Relaxed point defects in Zn2SiO4 (R-3)

Each is one defect in a periodic cell, named by the atoms that it adds and removes. Nearby atoms may have rearranged, and its site needn't be the most stable one. Unless it was free, the lattice is the bulk crystal's, which may come from another functional.

Li in place of one Zn atom (LiO48Si12Zn23, charge +1, atomic moments summing to 1.8 μB), relaxed in r2SCAN:
84
Lattice="6.9719 -4.0252 6.1921 -6.9719 -4.0252 6.1921 0 -8.0504 -6.1921" pbc="T T T"
O -2.239 -9.385 -3.888
O 2.276 -9.327 -3.868
O -0.026 -5.44 -3.856
Zn -1.653 -10.352 -2.31
Zn 2.828 -8.311 -2.305
Li -1.183 -5.492 -2.312
Zn 1.185 -10.644 -0.794
Zn -2.802 -7.744 -0.827
Zn 1.579 -5.724 -0.798
O -2.027 -9.563 -0.558
O 2.324 -9.047 -0.556
O -0.319 -5.524 -0.551
Zn -4.168 -12.282 0.789
O -2.266 -11.893 0.769
O 0.038 -10.654 0.77
Si -1.582 -10.407 0.771
Si 2.827 -8.233 0.774
O 4.458 -8.09 0.764
O -2.283 -6.776 0.778
O 2.225 -6.712 0.767
Si -1.249 -5.502 0.768
O -2.199 -4.158 0.77
Zn -1.569 -2.327 0.782
O 4.634 -11.145 0.947
Zn 5.747 -9.541 0.853
O -4.994 -10.524 0.968
O 0.364 -2.5 0.961
O -1.961 -9.598 2.134
O 2.327 -8.973 2.137
O -0.375 -5.558 2.149
O 2.499 -12.034 2.306
Si 4.135 -11.881 2.317
Zn 1.224 -10.57 2.309
Si -5.397 -9.714 2.331
O -4.701 -8.227 2.323
Zn -2.795 -7.849 2.308
Zn 1.563 -5.743 2.319
O 2.194 -3.901 2.336
Si 1.26 -2.559 2.322
O 4.965 -5.548 2.531
O -4.64 -5.01 2.538
O -0.312 -13.591 2.558
O 4.628 -11.078 3.63
O -4.92 -10.544 3.66
O 0.301 -2.516 3.65
O -2.509 -4.053 3.85
Si -1.26 -13.554 3.896
O -2.198 -12.214 3.872
Zn -1.576 -10.379 3.875
Zn 2.873 -8.273 3.875
O 4.738 -7.864 3.853
Si 5.417 -6.387 3.866
Zn -1.235 -5.517 3.889
Si -4.137 -4.208 3.876
O 0.363 -10.551 4.05
O -2.351 -7.112 4.056
O 1.969 -6.519 4.06
O 5.002 -5.593 5.233
O -4.622 -4.964 5.235
O -0.375 -13.615 5.262
Zn 1.563 -13.768 5.423
O 2.209 -11.936 5.417
Si 1.263 -10.602 5.406
O -2.212 -9.377 5.413
O 2.27 -9.312 5.409
O -4.463 -8.023 5.434
Si -2.836 -7.866 5.416
Zn -5.736 -6.561 5.414
Si 1.574 -5.704 5.413
O -0.045 -5.455 5.424
O 2.266 -4.218 5.414
Zn 4.17 -3.831 5.409
O 0.317 -10.564 6.743
O -2.337 -7.059 6.752
O 2.018 -6.531 6.756
Zn -1.637 -10.372 6.971
Zn 2.827 -8.317 6.977
Zn -1.186 -5.467 6.996
Zn 1.191 -10.633 8.494
Zn -2.836 -7.791 8.505
Zn 1.64 -5.732 8.506
O 0.068 -10.602 10.066
O -2.278 -6.786 10.068
O 2.219 -6.716 10.073

Li in place of one Zn atom (LiO96Si24Zn47, charge -1), relaxed in r2SCAN:
168
Lattice="-6.9719 12.0756 0 6.9719 12.0756 0 0 8.0504 -12.3841" pbc="T T T"
O 0.306 13.601 -11.841
O -2.33 17.092 -11.829
O 2.019 17.611 -11.844
O -2.519 12.023 -11.653
Zn -1.653 13.761 -11.584
Zn 2.835 15.824 -11.597
O 4.78 15.96 -11.631
Zn 5.384 17.807 -11.602
Zn -1.185 18.687 -11.597
Zn -4.176 19.924 -11.591
O -2.269 20.303 -11.62
O 0.041 21.528 -11.613
Si -1.576 21.78 -11.609
Si 2.832 23.963 -11.613
O -2.263 25.419 -11.618
O 2.236 25.491 -11.614
Si -1.25 26.704 -11.611
Zn -1.21 10.578 -11.508
O 4.634 21.052 -11.432
O -4.979 21.683 -11.42
O 0.356 29.709 -11.422
O -1.951 22.598 -10.254
O 2.317 23.235 -10.253
O -0.355 26.636 -10.253
Si 1.573 10.43 -10.065
O 2.296 11.904 -10.068
Zn 1.174 13.487 -10.078
O -4.78 16.227 -10.05
Zn -2.834 16.359 -10.076
Si -5.718 17.562 -10.064
Zn 1.659 18.419 -10.089
O -4.698 18.843 -10.059
O 4.714 18.778 -10.075
O 2.498 20.163 -10.077
Si 4.132 20.32 -10.06
Zn 1.233 21.625 -10.071
Zn -2.79 24.357 -10.073
Zn 1.589 26.452 -10.055
O -0.015 10.695 -10.037
O -2.022 14.587 -9.851
O 2.337 15.101 -9.851
O -0.302 18.602 -9.849
O 4.645 21.125 -8.76
O 2.069 9.587 -8.741
O -6.673 17.607 -8.734
Li -1.177 10.642 -8.508
O -2.227 12.251 -8.538
O 0.051 13.576 -8.519
Si -1.582 13.719 -8.516
Si 2.841 15.904 -8.516
O 4.467 16.059 -8.528
O -2.274 17.373 -8.515
O 2.232 17.425 -8.521
Zn 5.307 17.822 -8.5
Si -1.251 18.65 -8.514
Zn -4.137 19.874 -8.506
O -2.187 19.985 -8.529
Zn -1.577 21.828 -8.505
Zn 2.897 23.92 -8.503
Zn -1.217 26.685 -8.502
O 0.362 21.647 -8.326
O -2.319 25.081 -8.325
O 1.972 25.68 -8.314
O -1.977 14.547 -7.156
O 2.342 15.159 -7.158
O -0.347 18.583 -7.16
Zn 1.575 10.381 -7.011
O 2.516 12.114 -6.953
Si 4.135 12.262 -6.97
Zn 1.213 13.552 -6.983
Si -5.387 14.431 -6.97
O -4.701 15.914 -6.956
Zn -2.796 16.298 -6.982
Zn -5.785 17.532 -6.986
Zn 1.604 18.438 -6.985
Zn 4.184 20.458 -7.027
Si 1.263 21.595 -6.969
O -2.22 22.821 -6.967
O 2.257 22.891 -6.966
O -0.036 26.757 -6.962
O 2.215 20.273 -6.948
O -4.639 19.129 -6.756
O -0.31 10.612 -6.74
O 4.942 18.613 -6.746
O 4.651 13.065 -5.634
O -4.954 13.597 -5.626
O 0.306 21.63 -5.634
O 0.034 5.442 -5.423
O -2.269 9.334 -5.419
O 2.247 9.39 -5.442
Si -1.242 10.621 -5.43
Zn -4.134 11.804 -5.406
O -2.206 11.946 -5.377
Zn -1.583 13.77 -5.424
Zn 5.789 14.666 -5.396
Zn 2.798 15.889 -5.417
O 4.7 16.281 -5.431
Si 5.384 17.764 -5.42
Zn -1.216 18.63 -5.419
Si -4.131 19.944 -5.427
O -2.504 20.081 -5.435
Zn -1.646 21.829 -5.408
O 0.361 13.629 -5.229
O -2.329 17.034 -5.233
O 1.973 17.656 -5.234
O -1.973 6.495 -4.058
O 2.329 7.123 -4.07
O -0.364 10.54 -4.045
Zn 1.22 5.524 -3.889
Zn -2.791 8.269 -3.899
Zn 1.569 10.372 -3.909
O 2.192 12.214 -3.859
Zn 4.133 12.345 -3.887
Si 1.256 13.55 -3.875
Zn -5.324 14.4 -3.878
O -2.239 14.767 -3.874
O 2.277 14.832 -3.87
O -4.462 16.148 -3.863
Si -2.837 16.289 -3.877
Si 1.586 18.469 -3.877
O -0.035 18.712 -3.875
O 2.276 19.945 -3.855
Zn 1.19 21.561 -3.889
O -2.018 22.63 -3.657
O -4.661 11.094 -3.643
O 6.665 14.588 -3.64
O 0.304 13.593 -2.541
O -2.324 17.089 -2.541
O 2.02 17.622 -2.543
Zn -1.585 5.729 -2.31
Zn 2.795 7.844 -2.323
Zn -1.229 10.582 -2.319
Si -4.144 11.893 -2.309
O -2.52 12.033 -2.313
O 4.692 13.348 -2.324
O -4.742 13.417 -2.31
Zn -1.652 13.774 -2.314
Si 5.711 14.63 -2.303
Zn 2.833 15.831 -2.304
O 4.773 15.965 -2.34
Zn -1.184 18.688 -2.311
O -2.272 20.303 -2.341
O 0.036 21.534 -2.325
Si -1.583 21.782 -2.324
O 1.969 9.604 -2.152
O 0.358 5.57 -2.144
O -2.333 8.978 -2.136
O 4.999 10.518 -0.97
O -4.653 11.146 -0.954
O -0.383 2.487 -0.938
Si 1.256 5.498 -0.786
O -2.24 6.713 -0.77
O 2.281 6.776 -0.785
Si -2.839 8.236 -0.778
Si 1.582 10.411 -0.791
O -0.038 10.654 -0.779
O 2.27 11.888 -0.78
Zn 4.173 12.288 -0.778
Zn 1.188 13.504 -0.791
Zn -5.419 14.396 -0.764
O -4.782 16.236 -0.778
Zn -2.84 16.36 -0.789
Zn 1.654 18.422 -0.791
O 2.507 20.17 -0.765
Zn 1.217 21.619 -0.782
O -2.014 14.577 -0.559
O 2.302 15.115 -0.562
O -0.301 18.614 -0.562

Al in place of one Si atom (AlO96Si23Zn48, charge -1), relaxed in r2SCAN:
168
Lattice="-6.9719 12.0756 0 6.9719 12.0756 0 0 8.0504 -12.3841" pbc="T T T"
O 0.309 13.595 -11.83
O -2.338 17.092 -11.82
O 2.033 17.624 -11.812
Zn -1.222 10.584 -11.602
O -2.511 12.035 -11.63
Zn -1.647 13.78 -11.594
Zn 2.836 15.84 -11.598
O 4.779 15.971 -11.627
Zn 5.39 17.816 -11.604
Zn -1.192 18.688 -11.599
Zn -4.172 19.918 -11.601
O -2.272 20.308 -11.609
O 0.037 21.543 -11.611
Si -1.582 21.785 -11.611
Si 2.837 23.965 -11.601
O -2.276 25.428 -11.614
O 2.232 25.488 -11.603
Si -1.259 26.711 -11.612
O 4.638 21.06 -11.434
O -4.985 21.683 -11.436
O 0.354 29.717 -11.417
O -1.967 22.608 -10.259
O -0.36 26.642 -10.258
O 2.328 23.227 -10.243
Si 1.597 10.421 -10.079
O -0.02 10.665 -10.09
O 2.28 11.904 -10.067
Zn 1.187 13.51 -10.075
Zn -2.846 16.372 -10.072
Si -5.719 17.573 -10.061
Zn 1.642 18.422 -10.071
O 4.731 18.796 -10.067
O -4.699 18.853 -10.061
O 2.5 20.167 -10.073
Si 4.124 20.32 -10.074
Zn 1.222 21.624 -10.069
Zn -2.796 24.365 -10.071
Zn 1.578 26.471 -10.063
O -4.787 16.237 -10.044
O -2.015 14.601 -9.861
O 2.33 15.11 -9.851
O -0.313 18.607 -9.844
O 2.069 9.582 -8.758
O 4.626 21.131 -8.752
O -6.67 17.622 -8.728
O -2.272 12.278 -8.575
Zn -1.168 10.65 -8.498
O 0.038 13.516 -8.523
Si -1.583 13.752 -8.522
Si 2.836 15.911 -8.513
O 4.46 16.064 -8.536
O -2.293 17.386 -8.515
O 2.231 17.433 -8.511
Zn 5.317 17.816 -8.499
Si -1.262 18.657 -8.511
Zn -4.137 19.868 -8.502
O -2.195 19.993 -8.525
Zn -1.586 21.835 -8.513
Zn 2.812 23.945 -8.482
Zn -1.223 26.694 -8.514
O 0.343 21.653 -8.337
O -2.311 25.086 -8.332
O 1.965 25.712 -8.32
O -1.961 14.585 -7.178
O 2.329 15.158 -7.162
O -0.362 18.573 -7.159
Zn 1.645 10.373 -6.987
O 2.531 12.128 -6.966
Si 4.148 12.269 -6.974
Zn 1.208 13.544 -6.971
Si -5.403 14.452 -6.966
O -4.707 15.93 -6.955
Zn -2.807 16.322 -6.972
Zn -5.788 17.546 -6.975
Zn 1.582 18.428 -6.97
O 2.179 20.261 -6.988
Zn 4.141 20.426 -6.972
Si 1.242 21.591 -6.977
O -2.217 22.825 -6.97
O 2.223 22.895 -6.971
O -0.049 26.786 -6.978
O -0.238 10.584 -6.847
O 4.937 18.597 -6.754
O -4.642 19.145 -6.748
O 4.665 13.066 -5.639
O -4.994 13.603 -5.636
O 0.301 21.616 -5.634
O 0.028 5.447 -5.418
O -2.389 9.313 -5.415
O 2.299 9.407 -5.416
Al -1.249 10.639 -5.418
Zn -4.117 11.802 -5.404
O -2.254 12.059 -5.433
Zn -1.588 13.812 -5.41
Zn 5.786 14.674 -5.408
Zn 2.791 15.885 -5.414
O 4.692 16.279 -5.436
Si 5.376 17.762 -5.418
Zn -1.217 18.625 -5.413
Si -4.118 19.95 -5.416
O -2.491 20.077 -5.43
Zn -1.647 21.832 -5.405
O 0.37 13.657 -5.224
O -2.345 17.044 -5.223
O 1.96 17.647 -5.225
O -1.988 6.486 -4.057
O 2.335 7.125 -4.063
O -0.306 10.533 -3.963
Zn 1.217 5.532 -3.883
Zn -2.799 8.282 -3.893
Zn 1.573 10.372 -3.871
O 2.207 12.227 -3.855
Zn 4.136 12.346 -3.891
Si 1.264 13.555 -3.869
Zn -5.32 14.393 -3.888
O 2.292 14.836 -3.864
O -4.473 16.153 -3.851
Si -2.848 16.305 -3.861
Si 1.575 18.458 -3.864
O -0.046 18.693 -3.868
Zn 1.202 21.557 -3.888
O -2.233 14.797 -3.846
O 2.258 19.929 -3.827
O 6.665 14.6 -3.655
O -2.01 22.637 -3.653
O -4.684 11.101 -3.639
O 0.31 13.611 -2.536
O -2.346 17.116 -2.527
O 2.01 17.606 -2.532
Zn -1.582 5.744 -2.316
Zn 2.796 7.85 -2.315
Zn -1.216 10.57 -2.316
Si -4.151 11.888 -2.31
O -2.529 12.019 -2.286
O -4.739 13.42 -2.317
O 4.703 13.354 -2.328
Zn -1.655 13.748 -2.325
Si 5.717 14.639 -2.322
Zn 2.841 15.83 -2.302
O 4.781 15.973 -2.33
Zn -1.194 18.699 -2.311
O -2.273 20.313 -2.334
O 0.037 21.529 -2.323
Si -1.578 21.788 -2.322
O 0.359 5.574 -2.133
O -2.354 8.976 -2.115
O 2.015 9.614 -2.108
O -0.36 2.494 -0.965
O 5.011 10.53 -0.966
O -4.674 11.151 -0.951
Si 1.259 5.5 -0.778
O -2.251 6.709 -0.768
O 2.279 6.78 -0.774
Si -2.853 8.233 -0.767
Si 1.592 10.42 -0.763
O 2.277 11.901 -0.753
Zn 4.173 12.288 -0.796
Zn 1.188 13.51 -0.79
Zn -5.394 14.402 -0.784
O -4.777 16.241 -0.763
Zn -2.834 16.358 -0.786
Zn 1.644 18.413 -0.788
Zn 1.216 21.615 -0.783
O -0.025 10.658 -0.749
O 2.493 20.16 -0.738
O -2.019 14.574 -0.564
O 2.323 15.114 -0.55
O -0.31 18.614 -0.561

Ga in place of one Si atom (GaO48Si11Zn24, charge -1), loosely relaxed in r2SCAN:
84
Lattice="6.9719 -4.0252 6.1921 -6.9719 -4.0252 6.1921 0 -8.0504 -6.1921" pbc="T T T"
O 2.273 -9.325 -3.871
O -0.009 -5.529 -3.895
O -2.205 -9.314 -3.835
Zn -1.669 -10.403 -2.331
Zn 2.849 -8.356 -2.3
Zn -1.164 -5.441 -2.328
Zn 1.171 -10.644 -0.79
Zn -2.837 -7.764 -0.792
Zn 1.705 -5.757 -0.809
O -0.18 -5.535 -0.715
O -2.034 -9.581 -0.577
O 2.334 -9.051 -0.542
Zn -4.169 -12.309 0.771
O -2.267 -11.897 0.773
O 0.025 -10.636 0.771
Si -1.599 -10.406 0.768
Zn 5.777 -9.569 0.782
Si 2.863 -8.25 0.789
O 4.489 -8.128 0.768
O -2.514 -6.757 0.772
O 2.322 -6.711 0.779
Ga -1.228 -5.444 0.772
O -2.276 -3.961 0.779
Zn -1.578 -2.224 0.781
O -4.95 -10.527 0.945
O 4.612 -11.124 0.952
O 0.367 -2.486 0.962
O -1.99 -9.595 2.122
O 2.338 -8.979 2.147
O 2.491 -12.029 2.318
Si 4.111 -11.846 2.325
Zn 1.211 -10.569 2.311
Si -5.357 -9.742 2.315
Zn -2.806 -7.808 2.309
O -0.257 -5.658 2.28
Zn 1.627 -5.748 2.331
O 2.215 -3.881 2.35
Si 1.259 -2.564 2.319
O -4.714 -8.253 2.368
O -0.297 -13.581 2.549
O 4.974 -5.529 2.522
O -4.683 -5.021 2.55
O 4.578 -11.009 3.645
O -4.861 -10.584 3.626
O 0.305 -2.506 3.652
O 4.71 -7.841 3.834
Si -1.247 -13.542 3.878
O -2.183 -12.209 3.88
Zn -1.609 -10.353 3.862
Zn 2.821 -8.262 3.908
Si 5.406 -6.369 3.864
Zn -1.21 -5.534 3.895
Si -4.15 -4.236 3.878
O -2.526 -4.095 3.898
O 0.325 -10.547 4.04
O -2.337 -7.126 4.074
O 2.049 -6.481 4.099
O -0.349 -13.644 5.229
O 5.059 -5.502 5.195
O -4.673 -4.978 5.233
Zn 1.594 -13.786 5.408
O 2.171 -11.947 5.364
Si 1.232 -10.62 5.393
O -2.213 -9.382 5.429
O 2.198 -9.305 5.409
Si -2.821 -7.861 5.431
Zn -5.767 -6.611 5.398
Si 1.593 -5.688 5.44
O -0.023 -5.434 5.438
Zn 4.153 -3.792 5.395
O -4.437 -8.013 5.472
O 2.267 -4.198 5.459
O 0.293 -10.615 6.737
O -2.294 -7.057 6.759
O 1.99 -6.539 6.774
Zn -1.656 -10.393 6.983
Zn 2.851 -8.359 6.98
Zn -1.165 -5.451 6.989
Zn 1.199 -10.66 8.476
Zn -2.826 -7.78 8.495
Zn 1.663 -5.741 8.507
O 0.047 -10.661 10.037
O -2.282 -6.758 10.052
O 2.24 -6.729 10.067

Ga in place of one Si atom (GaO48Si11Zn24, charge +1, atomic moments summing to 1.8 μB), loosely relaxed in r2SCAN:
84
Lattice="6.9719 -4.0252 6.1921 -6.9719 -4.0252 6.1921 0 -8.0504 -6.1921" pbc="T T T"
O 2.258 -9.34 -3.888
O -0.017 -5.5 -3.908
O -2.206 -9.313 -3.83
Zn -1.169 -5.439 -2.358
Zn -1.661 -10.382 -2.311
Zn 2.842 -8.364 -2.317
Zn 1.166 -10.631 -0.791
Zn -2.837 -7.784 -0.794
Zn 1.724 -5.756 -0.823
O -0.179 -5.495 -0.734
O -2.043 -9.581 -0.57
O 2.34 -9.054 -0.55
O -2.276 -11.907 0.735
Zn -4.175 -12.312 0.766
O 0.02 -10.643 0.77
Si -1.602 -10.419 0.768
Zn 5.765 -9.554 0.763
Si 2.852 -8.254 0.785
O 4.478 -8.11 0.795
O -2.403 -6.819 0.799
O 2.273 -6.721 0.773
Ga -1.193 -5.44 0.751
O -2.301 -3.958 0.783
Zn -1.575 -2.177 0.791
O -4.96 -10.532 0.938
O 4.613 -11.115 0.959
O 0.341 -2.54 0.956
O -2.005 -9.619 2.128
O 2.329 -8.984 2.145
O 2.496 -12.021 2.336
Si 4.115 -11.837 2.331
Zn 1.201 -10.572 2.306
Si -5.367 -9.751 2.305
Zn -2.835 -7.865 2.326
Zn 1.66 -5.752 2.335
O -0.253 -5.601 2.288
O 2.209 -3.896 2.331
Si 1.243 -2.575 2.315
O -4.727 -8.249 2.361
O -0.301 -13.583 2.543
O 4.932 -5.556 2.539
O -4.672 -5.032 2.525
O -4.886 -10.589 3.621
O 0.295 -2.529 3.648
O 4.59 -11.013 3.662
O -2.514 -4.094 3.799
Si -1.251 -13.543 3.871
O -2.192 -12.214 3.87
Zn -1.591 -10.374 3.87
Zn 2.792 -8.275 3.891
O 4.693 -7.851 3.931
Si 5.389 -6.362 3.888
Zn -1.221 -5.544 3.92
Si -4.152 -4.234 3.856
O 0.345 -10.544 4.051
O -2.34 -7.122 4.059
O 2.03 -6.492 4.095
O -0.348 -13.628 5.223
O 5.027 -5.506 5.222
O -4.635 -4.992 5.212
Zn 1.584 -13.792 5.402
O 2.192 -11.945 5.398
Si 1.238 -10.617 5.409
O -2.22 -9.386 5.421
O 2.237 -9.319 5.426
O -4.441 -8.012 5.447
Si -2.82 -7.865 5.427
Zn -5.76 -6.599 5.401
Si 1.586 -5.681 5.433
O -0.034 -5.45 5.434
O 2.256 -4.193 5.442
Zn 4.138 -3.772 5.401
O 0.295 -10.604 6.747
O -2.305 -7.06 6.755
O 1.996 -6.518 6.774
Zn -1.654 -10.38 6.982
Zn 2.773 -8.315 6.981
Zn -1.172 -5.455 6.995
Zn 1.171 -10.657 8.491
Zn -2.821 -7.78 8.496
Zn 1.65 -5.718 8.515
O 0.029 -10.652 10.057
O -2.281 -6.766 10.051
O 2.246 -6.731 10.057

Ga in place of one Si atom (GaO48Si11Zn24, atomic moments summing to 0.9 μB), loosely relaxed in r2SCAN:
84
Lattice="6.9719 -4.0252 6.1921 -6.9719 -4.0252 6.1921 0 -8.0504 -6.1921" pbc="T T T"
O 2.267 -9.334 -3.885
O -0.02 -5.516 -3.9
O -2.21 -9.318 -3.833
Zn -1.659 -10.384 -2.313
Zn 2.843 -8.362 -2.312
Zn -1.172 -5.445 -2.346
Zn 1.173 -10.643 -0.792
Zn -2.848 -7.774 -0.791
Zn 1.715 -5.757 -0.821
O -0.186 -5.523 -0.722
O -2.036 -9.575 -0.573
O 2.342 -9.058 -0.549
O -2.272 -11.902 0.741
Zn -4.172 -12.308 0.766
O 0.024 -10.642 0.766
Si -1.598 -10.414 0.766
Zn 5.769 -9.562 0.771
Si 2.855 -8.253 0.784
O 4.482 -8.118 0.788
O -2.496 -6.774 0.787
O 2.288 -6.719 0.773
Ga -1.209 -5.483 0.767
O -2.274 -3.963 0.779
Zn -1.566 -2.187 0.79
O -4.964 -10.533 0.94
O 4.614 -11.126 0.956
O 0.355 -2.515 0.956
O -1.993 -9.611 2.124
O 2.33 -8.986 2.141
O 2.489 -12.03 2.321
Si 4.108 -11.844 2.327
Zn 1.202 -10.575 2.307
Si -5.369 -9.748 2.309
Zn -2.818 -7.845 2.319
Zn 1.646 -5.748 2.332
O -0.258 -5.626 2.294
O 2.211 -3.891 2.337
Si 1.255 -2.571 2.314
O -4.722 -8.257 2.367
O -0.301 -13.587 2.544
O 4.945 -5.552 2.537
O -4.68 -5.025 2.531
O -4.886 -10.594 3.622
O 0.302 -2.516 3.646
O 4.58 -11.015 3.653
O -2.518 -4.089 3.818
Si -1.252 -13.547 3.872
O -2.189 -12.215 3.871
Zn -1.604 -10.367 3.868
Zn 2.797 -8.274 3.888
O 4.697 -7.85 3.915
Si 5.397 -6.37 3.882
Zn -1.222 -5.539 3.919
Si -4.151 -4.232 3.86
O 0.332 -10.538 4.044
O -2.336 -7.126 4.068
O 2.035 -6.493 4.094
O -0.355 -13.643 5.224
O 5.042 -5.508 5.217
O -4.642 -4.987 5.216
Zn 1.583 -13.79 5.403
O 2.169 -11.949 5.377
Si 1.231 -10.62 5.4
O -2.22 -9.388 5.426
O 2.217 -9.313 5.415
Si -2.821 -7.866 5.43
Zn -5.755 -6.605 5.396
Si 1.592 -5.69 5.435
O -0.026 -5.448 5.439
O 2.263 -4.202 5.446
Zn 4.144 -3.778 5.397
O -4.439 -8.016 5.457
O 0.292 -10.602 6.742
O -2.299 -7.062 6.756
O 2.007 -6.538 6.769
Zn -1.655 -10.386 6.984
Zn 2.812 -8.349 6.978
Zn -1.172 -5.456 6.992
Zn 1.188 -10.668 8.482
Zn -2.824 -7.785 8.493
Zn 1.652 -5.733 8.504
O 0.037 -10.659 10.048
O -2.287 -6.765 10.047
O 2.242 -6.729 10.059

V in place of one Si atom (O48Si11VZn24, charge +1), loosely relaxed in r2SCAN:
84
Lattice="6.9719 -4.0252 6.1921 -6.9719 -4.0252 6.1921 0 -8.0504 -6.1921" pbc="T T T"
O 2.25 -9.333 -3.893
O -0.038 -5.455 -3.905
O -2.239 -9.365 -3.848
Zn -1.206 -5.449 -2.39
Zn -1.642 -10.373 -2.304
Zn 2.837 -8.348 -2.328
Zn 1.182 -10.635 -0.794
Zn -2.887 -7.847 -0.834
Zn 1.774 -5.734 -0.836
O -2.012 -9.569 -0.557
O 2.323 -9.038 -0.565
O -0.238 -5.527 -0.644
O -2.27 -11.896 0.749
Zn -4.169 -12.29 0.775
O 0.04 -10.659 0.77
Si -1.578 -10.422 0.775
Zn 5.738 -9.535 0.757
Si 2.831 -8.242 0.772
O 4.453 -8.084 0.769
O -2.302 -6.851 0.776
O 2.211 -6.719 0.763
V -1.237 -5.489 0.775
O -2.25 -4.092 0.773
Zn -1.577 -2.215 0.786
O -4.992 -10.532 0.943
O 4.64 -11.136 0.966
O 0.333 -2.546 0.956
O -1.959 -9.611 2.135
O 2.324 -8.971 2.136
O -0.302 -5.566 2.221
O 2.508 -12.011 2.35
Si 4.128 -11.868 2.324
Zn 1.212 -10.568 2.311
Si -5.394 -9.728 2.296
O -4.722 -8.241 2.33
Zn 1.697 -5.747 2.344
O 2.203 -3.896 2.318
Si 1.249 -2.574 2.309
Zn -2.838 -7.909 2.364
O -0.298 -13.583 2.545
O 4.92 -5.558 2.544
O -4.634 -5.037 2.535
O -4.944 -10.577 3.622
O 0.303 -2.535 3.645
O 4.642 -11.073 3.667
O -2.501 -4.071 3.826
Si -1.258 -13.539 3.868
O -2.197 -12.207 3.851
Zn -1.568 -10.377 3.888
Zn 2.793 -8.276 3.887
O 4.696 -7.87 3.904
Si 5.378 -6.384 3.881
Si -4.128 -4.22 3.865
Zn -1.239 -5.513 3.971
O 0.367 -10.513 4.063
O -2.313 -7.124 4.052
O 1.98 -6.511 4.087
O -0.363 -13.609 5.224
O 4.992 -5.555 5.229
O -4.626 -4.968 5.22
Zn 1.564 -13.802 5.399
O 2.169 -11.953 5.44
Si 1.252 -10.605 5.422
O -2.253 -9.388 5.418
O 2.306 -9.344 5.437
O -4.452 -7.984 5.42
Si -2.826 -7.855 5.419
Zn -5.756 -6.544 5.403
Si 1.594 -5.67 5.429
O -0.024 -5.437 5.445
O 2.276 -4.194 5.419
Zn 4.167 -3.785 5.403
O -2.308 -7.056 6.747
O 0.301 -10.541 6.753
O 2.03 -6.498 6.771
Zn -1.651 -10.367 6.983
Zn 2.727 -8.291 6.992
Zn -1.179 -5.453 7.003
Zn 1.168 -10.648 8.503
Zn -2.823 -7.774 8.494
Zn 1.652 -5.701 8.524
O 0.024 -10.653 10.064
O -2.278 -6.769 10.052
O 2.245 -6.725 10.057

V in place of one Si atom (O48Si11VZn24, charge -1, atomic moments summing to 1.9 μB), relaxed in r2SCAN:
84
Lattice="6.9719 -4.0252 6.1921 -6.9719 -4.0252 6.1921 0 -8.0504 -6.1921" pbc="T T T"
O 2.265 -9.341 -3.877
O -0.01 -5.511 -3.92
O -2.225 -9.317 -3.827
Zn -1.165 -5.43 -2.355
Zn -1.675 -10.406 -2.325
Zn 2.842 -8.364 -2.311
Zn 1.159 -10.643 -0.791
Zn -2.841 -7.777 -0.789
Zn 1.736 -5.753 -0.831
O -0.128 -5.42 -0.782
O -2.048 -9.601 -0.574
O 2.336 -9.063 -0.546
O -2.343 -3.93 0.749
Zn -4.177 -12.325 0.765
O -2.28 -11.916 0.765
O 0.015 -10.647 0.772
Si -1.611 -10.425 0.77
Zn 5.763 -9.561 0.772
Si 2.856 -8.252 0.782
O 4.481 -8.116 0.761
O -2.411 -6.843 0.782
O 2.29 -6.721 0.769
V -1.209 -5.396 0.751
Zn -1.6 -2.208 0.781
O -4.963 -10.545 0.937
O 4.611 -11.125 0.96
O 0.344 -2.508 0.967
O -2.002 -9.631 2.131
O 2.339 -8.979 2.145
O 2.487 -12.014 2.331
Si 4.108 -11.842 2.334
Zn 1.201 -10.561 2.306
Si -5.363 -9.75 2.302
Zn -2.799 -7.837 2.326
Zn 1.644 -5.768 2.346
O -0.235 -5.635 2.32
O 2.208 -3.892 2.348
Si 1.248 -2.578 2.319
O -4.709 -8.264 2.363
O 4.96 -5.52 2.516
O -4.69 -5.029 2.546
O -0.301 -13.579 2.553
O -4.877 -10.6 3.61
O 4.591 -11.013 3.654
O 0.294 -2.508 3.65
O 4.707 -7.832 3.814
Si -1.255 -13.541 3.878
O -2.191 -12.211 3.879
Zn -1.598 -10.363 3.873
Zn 2.826 -8.274 3.911
Si 5.397 -6.358 3.856
Zn -1.219 -5.532 3.907
Si -4.162 -4.246 3.878
O -2.539 -4.097 3.888
O 0.335 -10.543 4.044
O -2.326 -7.132 4.079
O 2.047 -6.496 4.12
O -0.355 -13.637 5.227
O 5.044 -5.499 5.19
O -4.681 -4.996 5.228
Zn 1.584 -13.795 5.409
O 2.168 -11.958 5.379
Si 1.238 -10.624 5.398
O -2.22 -9.39 5.43
O 2.225 -9.325 5.417
Si -2.815 -7.863 5.436
Zn -5.785 -6.629 5.4
Si 1.583 -5.678 5.443
O -0.03 -5.425 5.444
O 2.262 -4.192 5.449
Zn 4.147 -3.784 5.399
O -4.429 -8.004 5.471
O 0.296 -10.604 6.739
O -2.286 -7.062 6.762
O 1.966 -6.515 6.788
Zn -1.648 -10.386 6.986
Zn 2.784 -8.314 6.988
Zn -1.168 -5.456 6.994
Zn 1.198 -10.674 8.48
Zn -2.834 -7.772 8.496
Zn 1.657 -5.721 8.526
O 0.039 -10.635 10.032
O -2.288 -6.758 10.054
O 2.22 -6.741 10.068
